Relaxed structures: Ni3Ga7 with Fe on 2 of 6 Ni sites and Sb on 7 of 14 Ga sites

The cell and atoms relaxed within their starting symmetry. The learned potential PET-MAD chose the sites of any additives.

The crystal (Fe2Ga7Ni4Sb7), relaxed in r2SCAN:
20
Lattice="7.9177 0.2365 -0.125 -2.4197 7.2412 0.0138 -2.8524 -3.7646 6.2765" pbc="T T T"
Sb 6.111 5.114 -0.058
Sb 5.377 0.158 -0.04
Sb 4.085 2.768 1.457
Sb 1.433 4.724 1.59
Sb 0.993 1.28 1.89
Ni -1.562 1.395 2.051
Fe 1.706 -1.234 2.151
Ga -0.774 -1.001 2.276
Ga -1.167 3.689 3.007
Ga 3.475 0.089 3.363
Fe 4.374 2.388 3.978
Ga 1.769 2.535 4.135
Ni 0.925 4.878 4.129
Sb -4.3 4.687 4.245
Ga 1.128 -1.008 4.56
Sb -1.396 0.882 4.582
Ga 4.266 -1.149 6.06
Ni 0.71 1.017 6.101
Ni -0.909 -1.122 6.208
Ga -2.643 3.275 6.244
